Relaxed point defects in BP (P63mc)

Each is one defect in a periodic cell, named by the atoms that it adds and removes. Nearby atoms may have rearranged, and its site needn't be the most stable one. Unless it was free, the lattice is the bulk crystal's, which may come from another functional.

One P vacancy (B36P35, charge -3, atomic moments summing to 0.9 μB), relaxed in r2SCAN:
71
Lattice="9.5737 0 0 4.7869 8.2911 0 0 0 10.5899" pbc="T T T"
B 3.173 1.835 0.004
B 6.395 1.834 0.003
B 4.789 4.605 0.001
B 7.989 4.59 0.007
B 11.156 4.59 0.005
B 6.379 7.384 0.006
B 12.765 7.382 0.003
P 3.147 1.834 1.987
P 6.418 1.834 1.983
P 4.784 4.606 1.982
P 8.002 4.577 1.99
P 11.144 4.572 1.986
P 6.371 7.407 1.991
P 9.57 7.367 1.973
P 12.777 7.405 1.985
B 4.783 0.942 2.617
B 3.185 3.682 2.639
B 6.39 3.681 2.635
B 7.958 6.438 2.617
B 11.189 6.434 2.617
B 4.787 6.457 2.635
B 1.726 0.843 2.723
B 7.848 0.847 2.729
B 9.571 3.844 2.722
P 1.595 0.925 4.601
P 4.788 0.925 4.602
P 7.982 0.924 4.603
P 3.189 3.682 4.621
P 6.39 3.68 4.62
P 9.576 3.684 4.601
P 7.971 6.445 4.603
P 11.177 6.447 4.603
P 4.787 6.452 4.618
B 3.188 1.84 5.287
B 6.386 1.838 5.292
B 9.576 1.841 5.312
B 4.789 4.605 5.287
B 7.975 4.599 5.292
B 11.17 4.602 5.292
B 6.377 7.369 5.288
B 9.569 7.366 5.277
B 12.764 7.373 5.291
P 3.193 1.839 7.269
P 6.383 1.837 7.271
P 9.578 1.841 7.278
P 4.79 4.605 7.274
P 7.982 4.605 7.269
P 11.171 4.606 7.271
P 6.386 7.371 7.266
P 9.574 7.367 7.268
P 12.763 7.37 7.27
B 1.617 0.913 7.944
B 4.791 0.922 7.944
B 7.969 0.916 7.949
B 3.194 3.685 7.949
B 6.389 3.684 7.948
B 7.978 6.446 7.938
B 11.177 6.448 7.944
B 4.793 6.455 7.946
B 9.58 3.702 7.952
P 1.554 0.944 9.939
P 4.787 0.926 9.931
P 8.024 0.948 9.941
P 9.574 3.629 9.945
P 3.187 3.68 9.934
P 6.394 3.681 9.933
P 7.974 6.441 9.925
P 11.174 6.442 9.929
P 4.791 6.458 9.932
B 9.573 1.835 10.502
B 9.57 7.364 10.582

One P vacancy (B36P35, charge -1, atomic moments summing to 0.9 μB), loosely relaxed in r2SCAN:
71
Lattice="9.5737 0 0 4.7869 8.2911 0 0 0 10.5899" pbc="T T T"
B 3.18 1.838 0.006
B 4.784 4.602 0.001
B 7.979 4.597 0.007
B 11.163 4.595 0.005
B 6.379 7.37 0.007
P 3.157 1.845 1.984
P 6.421 1.855 1.969
P 4.788 4.604 1.983
P 7.994 4.596 1.988
P 11.159 4.579 1.984
P 6.381 7.386 1.989
P 9.571 7.366 1.979
P 12.793 7.392 1.971
B 4.793 0.925 2.642
B 3.194 3.685 2.644
B 6.391 3.689 2.644
B 7.967 6.441 2.634
B 11.179 6.447 2.639
B 4.795 6.45 2.645
B 1.724 0.837 2.722
B 7.913 0.88 2.672
B 9.57 3.852 2.722
P 1.6 0.913 4.616
P 4.787 0.921 4.62
P 7.988 0.926 4.607
P 3.188 3.681 4.626
P 6.384 3.684 4.626
P 9.57 3.694 4.616
P 4.789 6.448 4.626
P 7.975 6.446 4.621
P 11.172 6.446 4.62
B 3.188 1.839 5.297
B 6.383 1.839 5.288
B 9.578 1.844 5.288
B 4.781 4.601 5.29
B 7.973 4.602 5.299
B 11.167 4.602 5.298
B 6.379 7.365 5.299
B 9.571 7.366 5.288
B 12.766 7.369 5.286
P 3.191 1.839 7.277
P 6.38 1.84 7.271
P 9.573 1.841 7.269
P 4.785 4.604 7.275
P 7.976 4.605 7.278
P 11.168 4.604 7.277
P 6.382 7.365 7.277
P 9.571 7.366 7.273
P 12.763 7.365 7.269
B 1.603 0.916 7.94
B 4.789 0.922 7.943
B 7.972 0.916 7.93
B 3.193 3.685 7.945
B 6.384 3.685 7.944
B 9.574 3.691 7.942
B 4.788 6.449 7.944
B 7.979 6.447 7.946
B 11.171 6.448 7.942
P 1.583 0.923 9.936
P 4.784 0.922 9.929
P 7.981 0.921 9.92
P 3.189 3.681 9.927
P 6.385 3.683 9.927
P 9.571 3.668 9.938
P 4.788 6.449 9.928
P 7.977 6.445 9.93
P 11.17 6.443 9.927
B 9.558 1.829 10.445
B 6.383 1.838 10.586
B 9.572 7.366 10.588
B 12.763 7.368 10.586

One P vacancy (B36P35, charge -2, atomic moments summing to 0.5 μB), relaxed in r2SCAN:
71
Lattice="9.5737 0 0 4.7869 8.2911 0 0 0 10.5899" pbc="T T T"
B 6.396 1.833 0
B 12.766 7.383 0
P 3.153 1.843 1.975
P 6.416 1.843 1.975
P 4.787 4.604 1.978
P 7.994 4.587 1.979
P 11.155 4.577 1.975
P 6.374 7.391 1.982
P 9.568 7.364 1.975
P 12.782 7.395 1.978
B 4.783 0.929 2.631
B 3.19 3.684 2.638
B 6.39 3.683 2.64
B 7.96 6.438 2.623
B 11.18 6.44 2.628
B 4.788 6.452 2.641
B 1.726 0.84 2.714
B 7.862 0.851 2.721
B 9.572 3.845 2.711
P 1.595 0.917 4.607
P 4.786 0.922 4.61
P 7.977 0.919 4.62
P 3.188 3.682 4.621
P 6.385 3.68 4.623
P 9.572 3.685 4.606
P 4.785 6.449 4.623
P 7.973 6.445 4.611
P 11.172 6.447 4.612
B 3.188 1.839 5.289
B 6.378 1.839 5.297
B 9.573 1.839 5.298
B 4.784 4.602 5.29
B 7.973 4.6 5.293
B 11.167 4.603 5.292
B 6.377 7.366 5.291
B 9.569 7.366 5.285
B 12.762 7.366 5.297
P 3.193 1.839 7.27
P 6.383 1.838 7.276
P 9.577 1.842 7.278
P 4.789 4.606 7.275
P 7.982 4.604 7.271
P 11.168 4.606 7.272
P 6.385 7.371 7.27
P 9.573 7.367 7.273
P 12.763 7.37 7.277
B 1.614 0.914 7.944
B 4.79 0.923 7.942
B 7.972 0.918 7.948
B 3.194 3.686 7.943
B 6.388 3.686 7.946
B 9.578 3.701 7.948
B 7.978 6.447 7.938
B 11.174 6.448 7.943
B 4.792 6.453 7.946
P 1.556 0.945 9.939
P 4.79 0.925 9.929
P 8.026 0.948 9.943
P 9.577 3.632 9.942
P 3.189 3.682 9.927
P 6.393 3.681 9.931
P 7.977 6.445 9.924
P 11.176 6.447 9.927
P 4.79 6.458 9.93
B 9.576 1.84 10.519
B 3.178 1.835 10.587
B 4.788 4.605 10.586
B 7.991 4.594 10.588
B 11.158 4.596 10.587
B 6.381 7.383 10.589
B 9.573 7.365 10.583

One P vacancy (B36P35, charge -4, atomic moments summing to 0.5 μB), relaxed in r2SCAN:
71
Lattice="9.5737 0 0 4.7869 8.2911 0 0 0 10.5899" pbc="T T T"
B 3.176 1.837 0.015
B 6.396 1.833 0.001
B 4.789 4.606 0.007
B 7.989 4.588 0.012
B 11.159 4.59 0.012
B 6.377 7.384 0.013
B 12.766 7.383 0.002
P 3.151 1.822 2.001
P 6.432 1.841 1.976
P 4.787 4.601 1.984
P 8.018 4.578 1.997
P 11.139 4.578 1.997
P 6.381 7.415 2
P 9.569 7.363 1.97
P 12.79 7.406 1.98
B 4.792 0.942 2.613
B 3.188 3.678 2.635
B 6.399 3.684 2.631
B 7.953 6.428 2.602
B 11.194 6.433 2.608
B 4.797 6.455 2.632
B 1.765 0.823 2.749
B 7.862 0.849 2.725
B 9.577 3.888 2.746
P 1.59 0.921 4.589
P 4.771 0.925 4.59
P 7.986 0.925 4.611
P 3.181 3.678 4.619
P 6.394 3.68 4.618
P 9.571 3.688 4.589
P 7.969 6.447 4.589
P 11.165 6.437 4.593
P 4.788 6.452 4.616
B 3.174 1.84 5.289
B 6.379 1.836 5.287
B 9.568 1.84 5.331
B 4.785 4.6 5.286
B 7.976 4.601 5.293
B 11.163 4.596 5.293
B 6.375 7.372 5.288
B 9.564 7.367 5.271
B 12.759 7.369 5.284
P 3.192 1.842 7.268
P 6.38 1.839 7.263
P 9.572 1.839 7.274
P 4.786 4.604 7.269
P 7.979 4.602 7.266
P 11.17 4.604 7.271
P 6.381 7.372 7.264
P 9.57 7.366 7.261
P 12.763 7.37 7.265
B 4.788 0.923 7.943
B 7.964 0.917 7.948
B 6.385 3.685 7.95
B 7.975 6.444 7.938
B 11.173 6.447 7.944
B 4.79 6.455 7.949
B 1.615 0.915 7.95
B 3.192 3.686 7.958
B 9.577 3.7 7.959
P 1.555 0.944 9.942
P 4.785 0.927 9.929
P 8.024 0.947 9.934
P 9.575 3.631 9.949
P 3.189 3.68 9.937
P 6.393 3.682 9.934
P 7.974 6.441 9.926
P 11.174 6.439 9.927
P 4.791 6.459 9.931
B 9.571 1.835 10.498
B 9.571 7.366 10.584

One B vacancy (B35P36, charge -3), loosely relaxed in r2SCAN:
71
Lattice="9.5737 0 0 4.7869 8.2911 0 0 0 10.5899" pbc="T T T"
P 9.571 1.847 1.921
P 3.18 1.836 1.969
P 6.393 1.833 1.967
P 4.792 4.61 1.97
P 7.995 4.595 1.966
P 11.159 4.598 1.969
P 6.382 7.391 1.965
P 9.572 7.367 1.976
P 12.764 7.387 1.967
B 4.789 0.927 2.641
B 3.195 3.687 2.637
B 6.391 3.685 2.636
B 7.973 6.448 2.636
B 11.177 6.449 2.639
B 4.791 6.459 2.636
B 1.577 0.941 2.657
B 8.002 0.938 2.657
B 9.579 3.664 2.661
P 1.598 0.925 4.626
P 4.789 0.924 4.626
P 7.982 0.922 4.627
P 3.194 3.686 4.623
P 6.389 3.684 4.623
P 9.578 3.686 4.629
P 7.977 6.447 4.624
P 11.175 6.447 4.626
P 4.79 6.453 4.623
B 3.193 1.842 5.3
B 6.38 1.84 5.3
B 9.574 1.84 5.306
B 4.789 4.606 5.292
B 7.978 4.605 5.302
B 11.172 4.605 5.303
B 6.383 7.368 5.301
B 9.573 7.367 5.3
B 12.764 7.366 5.301
P 3.19 1.835 7.283
P 6.386 1.831 7.282
P 9.575 1.839 7.274
P 4.79 4.607 7.281
P 7.987 4.601 7.286
P 11.163 4.602 7.286
P 6.387 7.376 7.283
P 9.572 7.365 7.289
P 12.759 7.373 7.282
B 3.194 3.685 7.947
B 6.39 3.682 7.946
B 4.79 6.457 7.945
B 1.612 0.917 7.955
B 4.79 0.924 7.952
B 7.966 0.912 7.954
B 9.58 3.694 7.96
B 7.976 6.444 7.953
B 11.175 6.444 7.954
P 4.783 0.931 9.936
P 8.012 0.945 9.922
P 1.544 0.969 9.929
P 9.587 3.601 9.935
P 3.19 3.683 9.934
P 6.4 3.677 9.933
P 7.968 6.438 9.935
P 11.177 6.436 9.937
P 4.79 6.472 9.932
B 3.182 1.819 10.569
B 6.384 1.817 10.567
B 4.794 4.611 10.573
B 8.017 4.591 10.564
B 11.143 4.602 10.568
B 6.393 7.406 10.563
B 9.57 7.364 10.581
B 12.747 7.386 10.566

One B vacancy (B35P36, charge -2, atomic moments summing to 0.6 μB), loosely relaxed in r2SCAN:
71
Lattice="9.5737 0 0 4.7869 8.2911 0 0 0 10.5899" pbc="T T T"
P 9.581 1.853 1.943
P 3.181 1.838 1.979
P 6.401 1.84 1.979
P 4.788 4.607 1.976
P 7.994 4.603 1.972
P 11.16 4.6 1.977
P 6.386 7.387 1.971
P 9.576 7.371 1.977
P 12.771 7.386 1.976
B 4.793 0.929 2.64
B 3.193 3.687 2.641
B 6.392 3.69 2.638
B 4.794 6.456 2.636
B 7.979 6.452 2.639
B 11.179 6.452 2.639
B 1.581 0.934 2.663
B 8.005 0.936 2.661
B 9.577 3.671 2.666
P 1.6 0.922 4.632
P 4.791 0.927 4.626
P 7.984 0.923 4.633
P 3.193 3.685 4.626
P 6.388 3.687 4.623
P 9.577 3.691 4.634
P 4.792 6.45 4.622
P 7.979 6.449 4.624
P 11.176 6.449 4.626
B 3.194 1.842 5.301
B 6.383 1.843 5.298
B 9.577 1.844 5.304
B 4.787 4.604 5.292
B 7.976 4.608 5.299
B 11.173 4.608 5.302
B 6.383 7.365 5.297
B 9.574 7.369 5.292
B 12.767 7.366 5.298
P 3.189 1.834 7.283
P 6.384 1.839 7.28
P 9.581 1.846 7.271
P 4.784 4.601 7.279
P 7.981 4.607 7.278
P 11.163 4.606 7.283
P 6.386 7.367 7.275
P 9.573 7.366 7.279
P 12.765 7.367 7.278
B 1.608 0.905 7.946
B 4.791 0.921 7.949
B 7.976 0.915 7.938
B 3.188 3.682 7.946
B 6.386 3.686 7.945
B 4.791 6.448 7.944
B 7.98 6.448 7.948
B 11.173 6.449 7.949
B 9.57 3.703 7.95
P 1.54 0.907 9.911
P 4.786 0.924 9.928
P 8.009 0.927 9.894
P 9.545 3.641 9.917
P 3.176 3.677 9.931
P 6.392 3.69 9.929
P 4.795 6.447 9.928
P 7.973 6.444 9.929
P 11.173 6.443 9.928
B 3.161 1.829 10.584
B 6.414 1.844 10.585
B 4.78 4.598 10.582
B 7.998 4.614 10.572
B 11.141 4.592 10.579
B 6.397 7.376 10.573
B 9.573 7.367 10.584
B 12.777 7.384 10.582

One interstitial P atom (B36P37, charge +1), loosely relaxed in r2SCAN:
73
Lattice="9.5737 0 0 4.7869 8.2911 0 0 0 10.5899" pbc="T T T"
B 3.211 1.816 0.012
B 6.361 1.82 0.018
B 4.787 4.595 0.014
B 7.972 4.605 -0.001
B 11.18 4.61 0.002
B 6.383 7.351 0.007
B 9.576 7.352 0.008
B 12.769 7.351 0.011
P 8.518 2.179 1.667
P 10.55 2.165 1.705
P 3.299 1.811 2.007
P 6.235 1.811 2.015
P 4.783 4.621 1.993
P 7.948 4.619 1.979
P 11.201 4.639 1.982
P 6.393 7.348 1.985
P 9.574 7.343 1.992
P 12.755 7.355 1.988
B 1.761 0.836 2.727
B 7.788 0.838 2.725
B 4.769 0.863 2.704
B 3.22 3.684 2.669
B 6.348 3.681 2.672
B 9.591 3.757 2.669
B 7.985 6.441 2.669
B 4.79 6.467 2.666
B 11.183 6.451 2.67
P 3.204 3.677 4.645
P 6.374 3.676 4.647
P 9.579 3.661 4.64
P 4.791 6.445 4.643
P 7.985 6.434 4.64
P 11.175 6.437 4.641
P 1.615 0.902 4.661
P 4.786 0.901 4.662
P 7.961 0.906 4.657
B 3.196 1.834 5.317
B 6.375 1.832 5.316
B 9.573 1.817 5.279
B 4.786 4.601 5.313
B 7.973 4.588 5.291
B 11.177 4.59 5.293
B 6.388 7.348 5.308
B 9.576 7.348 5.31
B 12.763 7.352 5.31
P 3.199 1.834 7.288
P 6.38 1.833 7.291
P 9.578 1.833 7.274
P 4.789 4.595 7.293
P 7.976 4.595 7.273
P 11.179 4.598 7.274
P 6.386 7.351 7.282
P 9.578 7.353 7.284
P 12.77 7.354 7.286
B 1.607 0.906 7.927
B 4.792 0.905 7.943
B 7.982 0.91 7.934
B 9.58 3.691 7.915
B 7.984 6.438 7.944
B 11.177 6.442 7.946
B 3.197 3.674 7.955
B 6.387 3.674 7.955
B 4.793 6.439 7.953
P 1.632 0.883 9.899
P 4.789 0.896 9.917
P 7.957 0.882 9.916
P 3.198 3.671 9.939
P 6.383 3.671 9.939
P 9.583 3.731 9.881
P 4.792 6.434 9.933
P 7.983 6.444 9.923
P 11.178 6.445 9.924
B 9.595 1.88 10.515

One interstitial P atom (B36P37, charge +3), loosely relaxed in r2SCAN:
73
Lattice="9.5737 0 0 4.7869 8.2911 0 0 0 10.5899" pbc="T T T"
B 3.225 1.857 0.028
B 6.346 1.86 0.031
B 4.787 4.558 0.029
B 7.975 4.602 0.016
B 11.184 4.603 0.017
B 12.735 7.348 0
B 9.58 7.379 0.014
P 0.015 0.012 0.651
P 3.208 1.848 1.996
P 6.37 1.849 2
P 4.788 4.584 1.998
P 7.978 4.605 1.992
P 11.179 4.608 1.994
P 9.579 7.372 1.992
P 9.573 1.905 2.067
P 6.438 7.335 2.06
P 12.721 7.342 2.058
B 1.626 0.936 2.667
B 4.791 0.919 2.659
B 7.956 0.939 2.67
B 3.194 3.685 2.662
B 6.392 3.689 2.661
B 9.585 3.743 2.678
B 4.793 6.418 2.671
B 8.035 6.429 2.677
B 11.131 6.427 2.677
P 1.602 0.921 4.649
P 4.791 0.921 4.635
P 7.977 0.923 4.649
P 3.196 3.684 4.637
P 6.389 3.686 4.636
P 7.995 6.444 4.648
P 11.164 6.445 4.648
P 9.58 3.695 4.65
P 4.791 6.442 4.652
B 3.196 1.841 5.291
B 6.378 1.844 5.29
B 9.575 1.842 5.287
B 4.789 4.596 5.294
B 7.977 4.602 5.299
B 11.177 4.601 5.299
B 6.388 7.363 5.29
B 9.576 7.375 5.301
B 12.764 7.365 5.289
P 3.203 1.846 7.27
P 6.373 1.848 7.267
P 9.575 1.853 7.264
P 4.79 4.588 7.271
P 7.978 4.604 7.272
P 11.178 4.602 7.272
P 6.394 7.36 7.267
P 9.577 7.376 7.274
P 12.759 7.362 7.266
B 1.597 0.92 7.893
B 4.791 0.924 7.943
B 7.983 0.923 7.893
B 3.196 3.684 7.942
B 6.391 3.686 7.939
B 9.58 3.695 7.931
B 4.793 6.445 7.898
B 7.991 6.447 7.929
B 11.169 6.445 7.931
P 4.79 0.923 9.919
P 1.687 0.971 9.853
P 7.89 0.976 9.852
P 3.194 3.681 9.919
P 6.393 3.687 9.915
P 9.587 3.739 9.901
P 4.793 6.335 9.855
P 8.032 6.43 9.898
P 11.132 6.426 9.899
B 9.573 1.902 10.586
B 6.426 7.338 10.584

One interstitial P atom (B36P37, charge -1), loosely relaxed in r2SCAN:
73
Lattice="9.5737 0 0 4.7869 8.2911 0 0 0 10.5899" pbc="T T T"
B 3.148 1.81 0.038
B 4.785 4.582 0.02
B 7.987 4.567 0.018
B 11.146 4.569 0.036
B 6.367 7.348 0.016
B 9.559 7.346 0.01
P 8.663 1.967 1.438
P 3.263 1.835 2.015
P 6.298 1.791 1.992
P 8.043 4.54 2.003
P 4.839 4.616 1.998
P 11.244 4.72 2.022
P 6.393 7.391 2
P 9.573 7.359 1.995
P 12.763 7.363 1.967
P 10.483 2.366 2.078
B 7.832 0.823 2.643
B 4.805 6.471 2.647
B 4.778 0.901 2.668
B 3.256 3.717 2.675
B 6.413 3.656 2.656
B 7.983 6.426 2.653
B 11.215 6.506 2.651
B 1.771 0.877 2.787
B 9.719 3.948 2.845
P 4.796 0.916 4.631
P 7.997 0.932 4.594
P 6.398 3.683 4.633
P 4.804 6.449 4.63
P 7.989 6.445 4.636
P 11.195 6.46 4.623
P 1.638 0.902 4.694
P 3.214 3.687 4.652
P 9.607 3.742 4.719
B 3.212 1.843 5.332
B 6.387 1.84 5.276
B 9.593 1.851 5.276
B 4.802 4.602 5.312
B 7.978 4.613 5.332
B 11.209 4.625 5.337
B 6.396 7.352 5.331
B 9.585 7.363 5.301
B 12.78 7.369 5.274
P 6.35 1.827 7.243
P 12.752 7.332 7.239
P 3.181 1.834 7.3
P 9.549 1.819 7.258
P 4.788 4.589 7.298
P 7.966 4.597 7.297
P 11.181 4.596 7.298
P 6.379 7.345 7.297
P 9.564 7.351 7.281
B 7.916 0.87 7.837
B 1.587 0.901 7.942
B 4.77 0.903 7.943
B 9.574 3.68 7.919
B 11.163 6.435 7.948
B 3.194 3.673 7.984
B 6.385 3.662 7.961
B 4.781 6.436 7.953
B 7.974 6.435 7.967
P 7.868 0.826 9.762
P 1.554 0.888 9.925
P 4.738 0.895 9.922
P 9.559 3.643 9.884
P 6.379 3.652 9.948
P 4.774 6.423 9.935
P 7.971 6.423 9.946
P 11.148 6.41 9.925
P 3.181 3.661 9.971
B 9.426 1.724 10.326
B 6.337 1.798 10.58
B 12.735 7.329 10.57

One interstitial P atom (B36P37, charge +2, atomic moments summing to 0.5 μB), loosely relaxed in r2SCAN:
73
Lattice="9.5737 0 0 4.7869 8.2911 0 0 0 10.5899" pbc="T T T"
B 3.252 1.87 0.04
B 6.327 1.862 0.041
B 4.782 4.546 0.04
B 7.976 4.604 0.027
B 11.183 4.603 0.028
B 9.579 7.378 0.026
B 9.57 1.967 0.058
B 6.495 7.306 0.066
B 12.663 7.312 0.066
P 4.795 8.289 0.213
P 3.204 1.845 2.007
P 6.375 1.844 2.009
P 9.575 1.888 2.046
P 4.788 4.595 2.008
P 7.982 4.604 2.008
P 11.173 4.604 2.008
P 6.432 7.342 2.049
P 12.722 7.342 2.05
P 9.578 7.366 2.007
B 1.612 0.928 2.653
B 4.792 0.919 2.664
B 7.973 0.927 2.656
B 3.196 3.686 2.665
B 6.389 3.686 2.663
B 9.582 3.716 2.688
B 4.793 6.438 2.657
B 8.016 6.435 2.692
B 11.144 6.432 2.691
P 1.604 0.922 4.639
P 4.791 0.92 4.639
P 7.979 0.923 4.64
P 3.196 3.685 4.639
P 6.389 3.686 4.637
P 4.792 6.445 4.641
P 9.58 3.692 4.658
P 7.994 6.443 4.658
P 11.165 6.444 4.658
B 3.196 1.841 5.291
B 6.38 1.843 5.29
B 9.576 1.839 5.294
B 4.79 4.6 5.292
B 7.978 4.601 5.307
B 11.176 4.601 5.307
B 6.386 7.366 5.294
B 9.576 7.374 5.31
B 12.766 7.367 5.294
P 3.205 1.848 7.266
P 6.372 1.849 7.264
P 9.577 1.85 7.276
P 4.79 4.59 7.266
P 7.98 4.605 7.277
P 11.177 4.603 7.277
P 6.394 7.365 7.275
P 9.577 7.377 7.279
P 12.759 7.365 7.275
B 1.609 0.927 7.906
B 4.792 0.927 7.946
B 7.974 0.929 7.905
B 3.198 3.685 7.944
B 6.389 3.688 7.941
B 9.581 3.697 7.937
B 4.793 6.44 7.904
B 7.991 6.448 7.935
B 11.168 6.446 7.936
P 1.726 0.993 9.849
P 7.856 0.99 9.846
P 4.787 6.308 9.842
P 4.79 0.924 9.925
P 3.194 3.684 9.923
P 6.395 3.69 9.919
P 9.589 3.747 9.906
P 8.042 6.431 9.902
P 11.118 6.42 9.903

One interstitial B atom (B37P36, charge +2, atomic moments summing to 0.5 μB), loosely relaxed in r2SCAN:
73
Lattice="9.5737 0 0 4.7869 8.2911 0 0 0 10.5899" pbc="T T T"
B 6.404 1.847 0
B 9.543 1.811 0.017
B 4.805 4.618 -0.001
B 7.982 4.605 0.003
B 11.186 4.6 0.001
B 6.344 7.357 0.014
B 9.578 7.384 -0.001
B 0.941 0.548 0.987
P 6.378 1.844 1.982
P 3.248 1.87 1.969
P 9.471 1.886 2.031
P 4.789 4.595 1.982
P 7.974 4.6 1.977
P 11.19 4.614 1.978
P 6.373 7.255 2.029
P 9.594 7.38 1.976
P 12.762 7.365 1.978
B 1.635 0.939 2.585
B 4.801 0.922 2.657
B 7.943 0.907 2.671
B 3.201 3.693 2.656
B 6.386 3.684 2.655
B 9.602 3.733 2.665
B 4.759 6.421 2.67
B 8.036 6.445 2.663
B 11.173 6.45 2.654
P 1.576 0.908 4.616
P 4.787 0.92 4.632
P 7.959 0.914 4.644
P 3.192 3.684 4.631
P 6.382 3.682 4.635
P 9.577 3.69 4.642
P 4.773 6.432 4.645
P 7.985 6.446 4.641
P 11.167 6.445 4.635
B 3.18 1.834 5.27
B 6.372 1.842 5.299
B 9.558 1.836 5.276
B 4.785 4.593 5.298
B 7.974 4.6 5.296
B 11.17 4.6 5.296
B 6.371 7.355 5.276
B 9.571 7.369 5.295
B 12.755 7.361 5.298
P 3.191 1.841 7.27
P 6.378 1.844 7.272
P 9.555 1.84 7.267
P 4.789 4.597 7.272
P 7.976 4.602 7.284
P 11.169 4.604 7.276
P 6.373 7.351 7.268
P 9.573 7.368 7.275
P 12.756 7.363 7.273
B 1.577 0.909 7.889
B 4.792 0.92 7.931
B 7.97 0.916 7.93
B 3.194 3.688 7.93
B 6.385 3.684 7.94
B 9.579 3.679 7.94
B 4.78 6.442 7.928
B 11.165 6.446 7.939
B 7.977 6.454 7.94
P 4.83 0.929 9.906
P 7.969 0.898 9.904
P 1.727 0.992 9.886
P 3.22 3.717 9.906
P 6.395 3.689 9.917
P 9.599 3.691 9.925
P 4.765 6.449 9.903
P 11.161 6.443 9.917
P 7.997 6.463 9.925
B 3.285 1.894 10.584
B 12.751 7.359 10.585

P in place of one B atom (B35P37, charge +2), loosely relaxed in r2SCAN:
72
Lattice="9.5737 0 0 4.7869 8.2911 0 0 0 10.5899" pbc="T T T"
B 3.221 1.848 0.01
B 6.365 1.856 0.011
P 9.587 1.851 0.011
B 4.783 4.599 0.002
B 7.95 4.621 0.015
B 11.193 4.625 0.011
B 6.383 7.334 0.014
B 12.772 7.341 0.01
B 9.581 7.372 0.003
P 3.203 1.843 1.99
P 6.381 1.846 1.99
P 4.788 4.603 1.981
P 7.974 4.612 1.993
P 11.179 4.613 1.991
P 6.387 7.358 1.992
P 9.579 7.371 1.982
P 12.771 7.361 1.99
P 9.58 1.843 2.173
B 4.796 0.919 2.649
B 3.199 3.687 2.646
B 6.385 3.689 2.647
B 4.794 6.445 2.647
B 11.173 6.455 2.649
B 1.631 0.905 2.668
B 7.96 0.908 2.668
B 9.58 3.721 2.669
B 7.991 6.455 2.651
P 4.794 0.922 4.628
P 7.976 0.918 4.65
P 3.198 3.686 4.626
P 6.385 3.688 4.626
P 9.579 3.699 4.649
P 4.793 6.445 4.626
P 7.988 6.452 4.628
P 11.175 6.452 4.627
P 1.612 0.915 4.65
B 3.201 1.844 5.288
B 6.38 1.846 5.287
B 9.578 1.842 5.294
B 4.788 4.603 5.289
B 7.974 4.61 5.286
B 11.178 4.61 5.287
B 6.386 7.359 5.286
B 9.579 7.37 5.289
B 12.77 7.361 5.287
P 3.206 1.847 7.262
P 6.377 1.85 7.262
P 9.579 1.843 7.281
P 4.789 4.604 7.269
P 7.97 4.614 7.26
P 11.183 4.614 7.261
P 6.386 7.355 7.26
P 9.58 7.371 7.268
P 12.771 7.357 7.261
B 1.615 0.913 7.902
B 4.795 0.924 7.935
B 7.975 0.917 7.903
B 3.196 3.686 7.933
B 6.388 3.689 7.933
B 9.578 3.704 7.901
B 4.794 6.448 7.933
B 7.988 6.453 7.932
B 11.177 6.453 7.933
P 1.744 0.829 9.863
P 7.853 0.845 9.863
P 4.798 0.921 9.917
P 3.195 3.684 9.911
P 6.379 3.69 9.911
P 9.572 3.86 9.862
P 4.792 6.437 9.91
P 7.991 6.455 9.914
P 11.176 6.457 9.916

P in place of one B atom (B35P37, charge +1, atomic moments summing to 0.4 μB), loosely relaxed in r2SCAN:
72
Lattice="9.5737 0 0 4.7869 8.2911 0 0 0 10.5899" pbc="T T T"
B 3.241 1.85 0.008
B 6.34 1.86 0.006
B 7.963 4.605 0.009
B 11.181 4.606 0.006
B 6.397 7.348 0.008
B 12.754 7.348 0.004
B 9.581 7.374 0.001
P 3.206 1.841 1.981
P 6.38 1.845 1.982
P 4.789 4.61 1.974
P 7.979 4.609 1.988
P 11.176 4.608 1.984
P 6.39 7.367 1.987
P 9.579 7.372 1.981
P 12.769 7.371 1.982
P 9.587 1.851 2.14
B 4.797 0.923 2.648
B 3.2 3.688 2.641
B 6.385 3.691 2.642
B 4.794 6.453 2.642
B 7.991 6.454 2.649
B 11.175 6.455 2.646
B 1.631 0.914 2.664
B 7.965 0.92 2.659
B 9.581 3.716 2.675
P 1.612 0.919 4.649
P 4.795 0.923 4.626
P 7.977 0.922 4.645
P 3.199 3.688 4.622
P 6.385 3.69 4.624
P 4.793 6.45 4.624
P 7.987 6.452 4.629
P 11.175 6.452 4.626
P 9.579 3.697 4.654
B 3.203 1.846 5.289
B 6.379 1.849 5.288
B 9.579 1.841 5.306
B 4.789 4.608 5.29
B 7.975 4.61 5.292
B 11.178 4.609 5.29
B 6.387 7.363 5.291
B 9.579 7.371 5.293
B 12.769 7.364 5.287
P 3.207 1.848 7.265
P 6.375 1.85 7.263
P 9.58 1.833 7.301
P 4.789 4.611 7.272
P 7.974 4.612 7.267
P 11.18 4.611 7.265
P 6.391 7.36 7.267
P 9.58 7.374 7.273
P 12.765 7.361 7.263
B 1.633 0.915 7.918
B 4.796 0.929 7.94
B 7.953 0.914 7.913
B 3.199 3.689 7.935
B 6.386 3.69 7.935
B 9.58 3.698 7.913
B 4.793 6.458 7.936
B 7.99 6.452 7.939
B 11.175 6.452 7.939
P 7.752 0.835 9.848
P 1.815 0.842 9.866
P 4.798 0.93 9.918
P 3.203 3.688 9.915
P 6.375 3.691 9.914
P 9.575 3.797 9.88
P 7.996 6.448 9.92
P 11.171 6.447 9.921
P 4.79 6.468 9.914
P 9.596 1.767 10.585
B 4.785 4.62 10.583
